Relaxed crystal structures

CuMgF4 (Cmmm), relaxed in r2SCAN+U:
{"group": "Cmmm", "cell": {"a": 6.601, "b": 6.869, "c": 2.992}, "sites": [["Cu", "2a", 0, 0, 0], ["Mg", "2c", 0.5, 0, 0.5], ["F", "4h", 0.1925, 0, 0.5], ["F", "4i", 0, 0.3145, 0]]}

CuMgF4 (C2/m), relaxed in r2SCAN+U:
{"group": "C2/m", "cell": {"a": 6.644, "b": 6.452, "c": 3.134, "beta": 94.37}, "sites": [["Cu", "2a", 0, 0, 0], ["Mg", "2d", 0.5, 0, 0.5], ["F", "4i", 0.2035, 0, 0.4584], ["F", "4g", 0, 0.3038, 0]]}

AgCuF4 (P-1), relaxed in r2SCAN+U:
{"group": "P-1", "cell": {"a": 3.494, "b": 4.709, "c": 5.542, "alpha": 89.61, "beta": 119.74, "gamma": 90.91}, "sites": [["Cu", "1a", 0, 0, 0], ["Ag", "1g", 0, 0.5, 0.5], ["F", "2i", 0.231, 0.3006, 0.2597], ["F", "2i", 0.745, 0.8292, 0.2051]]}

NaCuF2 (R-3m), relaxed in r2SCAN+U:
{"group": "R-3m", "cell": {"a": 3.247, "c": 18.296}, "sites": [["Cu", "3a", 0, 0, 0], ["Na", "3b", 0, 0, 0.5], ["F", "6c", 0, 0, 0.0995]]}

CuZnF4 (C2/m), relaxed in r2SCAN+U:
{"group": "C2/m", "cell": {"a": 6.649, "b": 6.488, "c": 3.198, "beta": 94.56}, "sites": [["Cu", "2a", 0, 0, 0], ["Zn", "2d", 0.5, 0, 0.5], ["F", "4i", 0.2005, 0, 0.4601], ["F", "4g", 0, 0.3001, 0]]}

CuGeF6 (P-1), relaxed in r2SCAN+U:
{"group": "P-1", "cell": {"a": 5.329, "b": 5.275, "c": 5.184, "alpha": 56.77, "beta": 55.3, "gamma": 55.28}, "sites": [["Cu", "1a", 0, 0, 0], ["Ge", "1h", 0.5, 0.5, 0.5], ["F", "2i", 0.8562, 0.5992, 0.2759], ["F", "2i", 0.2568, 0.869, 0.6177], ["F", "2i", 0.5971, 0.2687, 0.8653]]}

CuPtF6 (P-1), relaxed in r2SCAN+U:
{"group": "P-1", "cell": {"a": 5.502, "b": 5.398, "c": 5.314, "alpha": 55.28, "beta": 53.66, "gamma": 53.94}, "sites": [["Cu", "1a", 0, 0, 0], ["Pt", "1h", 0.5, 0.5, 0.5], ["F", "2i", 0.891, 0.5903, 0.2627], ["F", "2i", 0.2497, 0.9017, 0.5999], ["F", "2i", 0.587, 0.2566, 0.901]]}

CuAlF5 (C2/c), relaxed in r2SCAN+U:
{"group": "C2/c", "cell": {"a": 7.492, "b": 7.173, "c": 7.082, "beta": 124.07}, "sites": [["Al", "4a", 0, 0, 0], ["Cu", "4b", 0, 0.5, 0], ["F", "4e", 0, 0.0479, 0.25], ["F", "8f", 0.2914, 0.9783, 0.1733], ["F", "8f", 0.0236, 0.2436, 0.968]]}

CuBeF4 (C2/c), relaxed in r2SCAN+U:
{"group": "C2/c", "cell": {"a": 5.352, "b": 7.649, "c": 6.542, "beta": 95.81}, "sites": [["Cu", "4a", 0, 0, 0], ["Be", "4e", 0, 0.3515, 0.25], ["F", "8f", 0.003, 0.2415, 0.0538], ["F", "8f", 0.2582, 0.9688, 0.2307]]}
